Relaxed structures: Fm-3m NiO(100) on P213 ZrOS(100)

2 cells of NiO(100) on 1 of ZrOS(100), with [011] along [010]; the film is strained by −2.6% and −2.8% in the plane and +1.7% along its normal. The learned potential PET-MAD placed the film on the substrate, for up to three pairs of terminations. DFT then relaxed up to 6 Å on each side of the interface, with the rest of the substrate held and the rest of the film rigid, and the same atoms of each slab alone.

The interface (36 Ni, 50 O, 14 S and 14 Zr atoms), relaxed in r2SCAN+rVV10:
114
Lattice="5.708 0 0 0 5.708 0 0 0 51.2" pbc="T T F"
O 0.837 0.576 6.704
S 3.427 5.129 6.802
Zr 4.854 1.415 6.872
S 0.43 3.29 7.809
O 3.295 2.33 7.853
Zr 1.885 0.961 8.342
Zr 3.895 3.849 9.117
S 5.213 0.503 9.567
O 2.337 5.128 9.642
S 2.393 2.365 10.663
O 5.17 3.416 10.711
Zr 1.05 4.66 11.18
Zr 4.686 1.832 11.968
O 0.54 0.54 12.451
S 3.327 5.235 12.518
O 3.394 2.314 13.531
S 0.473 3.327 13.464
Zr 1.832 1.022 14.013
Zr 3.876 3.876 14.822
O 2.314 5.168 15.305
S 5.235 0.473 15.372
S 2.381 2.381 16.318
O 5.168 3.394 16.385
Zr 1.022 4.686 16.867
Zr 4.686 1.832 17.676
O 0.54 0.54 18.159
S 3.327 5.235 18.226
O 3.394 2.314 19.239
S 0.473 3.327 19.172
Zr 1.832 1.022 19.721
Zr 3.91 3.883 20.549
O 2.337 5.169 21.015
S 5.25 0.496 21.075
S 2.387 2.393 22.09
O 5.196 3.446 22.128
Zr 1.053 4.744 22.594
Zr 4.684 1.914 23.455
O 0.442 0.552 23.88
S 3.311 5.274 24.015
S 0.562 3.392 24.921
Zr 1.953 1.314 25.072
O 3.592 2.38 25.099
O 2.001 1.123 27.131
Ni 3.528 2.625 27.225
Ni 0.583 2.684 27.285
O 4.92 1.154 27.407
Ni 0.584 5.388 27.426
Ni 3.5 5.419 27.363
O 2.075 4.03 27.473
O 4.878 4.041 27.548
Ni 2.054 1.19 29.507
Ni 4.907 1.193 29.466
O 0.638 2.597 29.476
O 3.469 2.592 29.483
Ni 2.062 4.028 29.488
Ni 4.898 4.028 29.529
O 0.641 5.482 29.493
O 3.466 5.489 29.483
O 2.055 1.2 31.606
O 4.911 1.198 31.612
Ni 0.629 2.626 31.603
Ni 3.483 2.624 31.604
O 2.056 4.054 31.616
O 4.91 4.055 31.617
Ni 0.629 5.481 31.607
Ni 3.483 5.483 31.605
Ni 2.056 1.209 33.718
Ni 4.91 1.209 33.718
O 0.629 2.636 33.718
O 3.483 2.636 33.718
Ni 2.056 4.063 33.718
Ni 4.91 4.063 33.718
O 0.629 5.49 33.718
O 3.483 5.49 33.718
O 2.056 1.214 35.828
O 4.91 1.214 35.828
Ni 0.629 2.641 35.828
Ni 3.483 2.641 35.828
O 2.056 4.068 35.828
O 4.91 4.068 35.828
Ni 0.629 5.495 35.828
Ni 3.483 5.495 35.828
Ni 2.056 1.219 37.937
Ni 4.91 1.219 37.937
O 0.629 2.646 37.937
O 3.483 2.646 37.937
Ni 2.056 4.073 37.937
Ni 4.91 4.073 37.937
O 0.629 5.5 37.937
O 3.483 5.5 37.937
O 2.055 1.219 40.059
O 4.909 1.219 40.059
Ni 0.628 2.646 40.08
Ni 3.482 2.646 40.08
O 2.055 4.073 40.059
O 4.909 4.073 40.059
Ni 0.628 5.5 40.079
Ni 3.482 5.5 40.079
Ni 2.054 1.219 42.215
Ni 4.908 1.219 42.215
O 0.627 2.646 42.195
O 3.481 2.646 42.195
Ni 2.054 4.073 42.215
Ni 4.908 4.073 42.215
O 0.627 5.5 42.194
O 3.481 5.5 42.194
Ni 0.627 2.646 44.35
Ni 3.481 2.646 44.35
Ni 0.627 5.5 44.349
Ni 3.481 5.5 44.349
O 2.054 1.219 44.357
O 4.908 1.219 44.357
O 2.054 4.072 44.356
O 4.908 4.072 44.356

The strained slab of Fm-3m NiO(100) alone (36 Ni and 36 O atoms), relaxed in r2SCAN+rVV10:
72
Lattice="5.708 0 0 0 5.708 0 0 0 30.24" pbc="T T F"
O 2.062 1.197 6.669
O 4.916 1.197 6.669
Ni 0.635 2.621 6.681
Ni 3.489 2.621 6.681
O 2.062 4.051 6.669
O 4.916 4.051 6.669
Ni 0.635 5.475 6.681
Ni 3.489 5.475 6.681
Ni 2.062 1.208 8.756
Ni 4.916 1.208 8.756
O 0.635 2.636 8.77
O 3.489 2.636 8.77
Ni 2.062 4.062 8.756
Ni 4.916 4.062 8.756
O 0.635 5.49 8.77
O 3.489 5.49 8.77
O 2.063 1.208 10.892
O 4.917 1.208 10.892
Ni 0.636 2.635 10.886
Ni 3.49 2.635 10.886
O 2.063 4.062 10.892
O 4.917 4.062 10.892
Ni 0.636 5.489 10.886
Ni 3.49 5.489 10.886
Ni 2.064 1.206 13.012
Ni 4.918 1.206 13.012
O 0.637 2.633 13.012
O 3.491 2.633 13.012
Ni 2.064 4.06 13.012
Ni 4.918 4.06 13.012
O 0.637 5.487 13.012
O 3.491 5.487 13.012
O 2.064 1.211 15.121
O 4.918 1.211 15.121
Ni 0.637 2.638 15.121
Ni 3.491 2.638 15.121
O 2.064 4.065 15.121
O 4.918 4.065 15.121
Ni 0.637 5.492 15.121
Ni 3.491 5.492 15.121
Ni 2.064 1.216 17.23
Ni 4.918 1.216 17.23
O 0.637 2.643 17.23
O 3.491 2.643 17.23
Ni 2.064 4.07 17.23
Ni 4.918 4.07 17.23
O 0.637 5.497 17.23
O 3.491 5.497 17.23
O 2.063 1.216 19.353
O 4.917 1.216 19.353
Ni 0.636 2.643 19.374
Ni 3.49 2.643 19.374
O 2.063 4.07 19.353
O 4.917 4.07 19.353
Ni 0.636 5.497 19.373
Ni 3.49 5.497 19.373
Ni 2.062 1.216 21.509
Ni 4.916 1.216 21.509
O 0.635 2.643 21.489
O 3.489 2.643 21.489
Ni 2.062 4.07 21.509
Ni 4.916 4.07 21.509
O 0.635 5.497 21.488
O 3.489 5.497 21.488
Ni 0.635 2.643 23.643
Ni 3.489 2.643 23.643
Ni 0.635 5.496 23.643
Ni 3.489 5.496 23.643
O 2.062 1.216 23.651
O 4.916 1.216 23.651
O 2.062 4.069 23.65
O 4.916 4.069 23.65

The interface (36 Ni, 50 O, 14 S and 14 Zr atoms), relaxed in r2SCAN+rVV10:
114
Lattice="5.708 0 0 0 5.708 0 0 0 51.84" pbc="T T F"
S 2.578 2.355 6.716
O 5.412 3.293 6.873
Zr 1.189 4.28 7.559
Zr 4.662 1.896 8.107
O 0.548 0.471 8.378
S 3.433 5.222 8.629
O 3.439 2.306 9.727
S 0.511 3.268 9.717
Zr 1.829 0.99 10.012
Zr 3.849 3.899 10.989
O 2.299 5.192 11.393
S 5.26 0.463 11.467
S 2.381 2.381 12.435
O 5.168 3.394 12.503
Zr 1.022 4.686 12.985
Zr 4.686 1.832 13.794
O 0.54 0.54 14.277
S 3.327 5.235 14.344
S 0.473 3.327 15.29
O 3.394 2.314 15.357
Zr 1.832 1.022 15.839
Zr 3.876 3.876 16.648
O 2.314 5.168 17.131
S 5.235 0.473 17.198
S 2.381 2.381 18.143
O 5.168 3.394 18.211
Zr 1.022 4.686 18.693
Zr 4.686 1.832 19.502
O 0.54 0.54 19.985
S 3.327 5.235 20.052
S 0.453 3.307 21.038
O 3.396 2.312 21.117
Zr 1.84 1.003 21.538
Zr 3.894 3.809 22.485
O 2.301 5.109 22.778
S 5.209 0.423 22.864
S 2.318 2.315 23.94
O 5.164 3.306 24.173
Zr 0.994 4.716 24.352
Zr 4.535 1.569 25.265
O 0.289 0.304 25.745
S 3.131 5.115 25.694
O 4.529 2.078 27.257
Ni 0.299 0.5 27.819
Ni 3.087 0.475 27.815
Ni 3.105 3.495 27.824
O 1.699 1.98 27.944
Ni 0.262 3.387 28.035
O 4.585 4.826 28.127
O 1.656 4.795 28.187
Ni 1.702 1.959 30.025
O 0.253 0.568 30.083
O 3.136 0.564 30.072
O 0.25 3.361 30.099
O 3.141 3.358 30.073
Ni 1.698 4.821 30.138
Ni 4.545 4.823 30.107
Ni 4.542 1.948 30.164
Ni 0.269 0.547 32.206
Ni 3.117 0.547 32.208
O 1.693 1.971 32.216
O 4.547 1.974 32.228
Ni 0.269 3.396 32.218
Ni 3.117 3.396 32.205
O 1.694 4.825 32.221
O 4.546 4.824 32.224
O 0.266 0.553 34.325
O 3.12 0.553 34.325
Ni 1.693 1.98 34.325
Ni 4.547 1.98 34.325
O 0.266 3.407 34.325
O 3.12 3.407 34.325
Ni 1.693 4.834 34.325
Ni 4.547 4.834 34.325
Ni 0.266 0.558 36.434
Ni 3.12 0.558 36.434
O 1.693 1.985 36.434
O 4.547 1.985 36.434
Ni 0.266 3.412 36.434
Ni 3.12 3.412 36.434
O 1.693 4.839 36.434
O 4.547 4.839 36.434
O 0.266 0.563 38.543
O 3.12 0.563 38.543
Ni 1.693 1.99 38.543
Ni 4.547 1.99 38.543
O 0.266 3.417 38.543
O 3.12 3.417 38.543
Ni 1.693 4.844 38.543
Ni 4.547 4.844 38.543
Ni 0.265 0.563 40.686
Ni 3.119 0.563 40.686
O 1.692 1.99 40.665
O 4.546 1.99 40.665
Ni 0.265 3.417 40.687
Ni 3.119 3.417 40.687
O 1.692 4.844 40.665
O 4.545 4.844 40.665
O 0.263 0.563 42.8
O 3.117 0.563 42.8
Ni 1.69 1.99 42.821
Ni 4.544 1.99 42.821
O 0.264 3.417 42.801
O 3.118 3.417 42.801
Ni 1.691 4.844 42.822
Ni 4.545 4.844 42.822
Ni 0.264 0.563 44.955
Ni 3.118 0.563 44.955
O 1.691 1.99 44.963
O 4.545 1.99 44.963
Ni 0.263 3.417 44.956
Ni 3.117 3.417 44.956
O 1.69 4.843 44.963
O 4.544 4.843 44.963

The interface (36 Ni, 50 O, 14 S and 14 Zr atoms), relaxed in r2SCAN+rVV10:
114
Lattice="5.708 0 0 0 5.708 0 0 0 53.76" pbc="T T F"
S 5.55 0.614 6.654
O 5.296 3.346 7.671
Zr 0.767 4.808 8.204
Zr 4.797 1.88 8.832
S 3.228 5.301 9.185
O 0.475 0.588 9.561
O 3.336 2.386 10.304
S 0.463 3.357 10.465
Zr 1.879 1.055 10.957
Zr 3.884 3.859 11.697
O 2.33 5.158 12.181
S 5.209 0.477 12.297
S 2.381 2.381 13.214
O 5.168 3.394 13.281
Zr 1.022 4.686 13.763
Zr 4.686 1.832 14.573
O 0.54 0.54 15.055
S 3.327 5.235 15.122
O 3.394 2.314 16.135
S 0.473 3.327 16.068
Zr 1.832 1.022 16.617
Zr 3.876 3.876 17.427
O 2.314 5.168 17.909
S 5.235 0.473 17.976
S 2.381 2.381 18.922
O 5.168 3.394 18.989
Zr 1.022 4.686 19.471
Zr 4.686 1.832 20.281
O 0.54 0.54 20.763
S 3.327 5.235 20.83
S 0.489 3.325 21.762
O 3.376 2.307 21.875
Zr 1.824 1.001 22.352
Zr 3.843 3.901 23.121
S 5.247 0.501 23.612
O 2.362 5.222 23.735
O 5.25 3.439 24.535
S 2.492 2.436 24.878
Zr 0.926 4.734 25.253
Zr 4.934 1.956 25.909
O 0.41 0.496 26.416
S 0.167 3.481 27.444
Ni 0.323 3.34 29.929
O 4.591 1.898 30.042
Ni 0.322 0.477 30.056
Ni 3.17 0.474 30.073
O 1.753 1.903 30.061
Ni 3.173 3.33 30.07
O 1.755 4.768 30.068
O 4.591 4.77 30.077
O 0.319 0.495 32.145
Ni 1.743 1.923 32.13
Ni 4.603 1.922 32.127
O 0.318 3.345 32.119
Ni 1.742 4.77 32.129
Ni 4.604 4.77 32.132
O 3.174 0.496 32.155
O 3.174 3.347 32.15
Ni 0.32 3.352 34.244
Ni 0.32 0.499 34.252
Ni 3.174 0.499 34.252
O 1.746 1.926 34.256
O 4.602 1.926 34.254
Ni 3.174 3.353 34.253
O 1.746 4.778 34.256
O 4.602 4.779 34.257
O 0.32 0.506 36.362
O 3.174 0.506 36.362
Ni 1.747 1.933 36.362
Ni 4.601 1.933 36.362
O 0.32 3.361 36.362
O 3.174 3.361 36.362
Ni 1.747 4.787 36.362
Ni 4.601 4.787 36.362
Ni 0.32 0.511 38.471
Ni 3.174 0.511 38.471
O 1.747 1.938 38.471
O 4.601 1.938 38.471
Ni 0.32 3.365 38.471
Ni 3.174 3.365 38.471
O 1.747 4.793 38.471
O 4.601 4.793 38.471
O 0.32 0.516 40.58
O 3.174 0.516 40.58
Ni 1.747 1.944 40.58
Ni 4.601 1.944 40.58
O 0.32 3.37 40.58
O 3.174 3.37 40.58
Ni 1.747 4.798 40.58
Ni 4.601 4.798 40.58
Ni 0.319 0.516 42.723
Ni 3.173 0.516 42.723
O 1.746 1.943 42.703
O 4.6 1.943 42.703
Ni 0.319 3.37 42.724
Ni 3.173 3.37 42.724
O 1.746 4.797 42.703
O 4.6 4.797 42.703
O 0.318 0.516 44.837
O 3.172 0.516 44.837
O 0.318 3.37 44.839
O 3.172 3.37 44.839
Ni 1.745 1.943 44.859
Ni 4.599 1.943 44.859
Ni 1.745 4.797 44.859
Ni 4.599 4.797 44.859
Ni 0.318 0.516 46.993
Ni 3.172 0.516 46.993
O 1.745 1.944 47.001
O 4.599 1.944 47.001
Ni 0.318 3.371 46.993
Ni 3.172 3.371 46.993
O 1.745 4.796 47
O 4.599 4.796 47
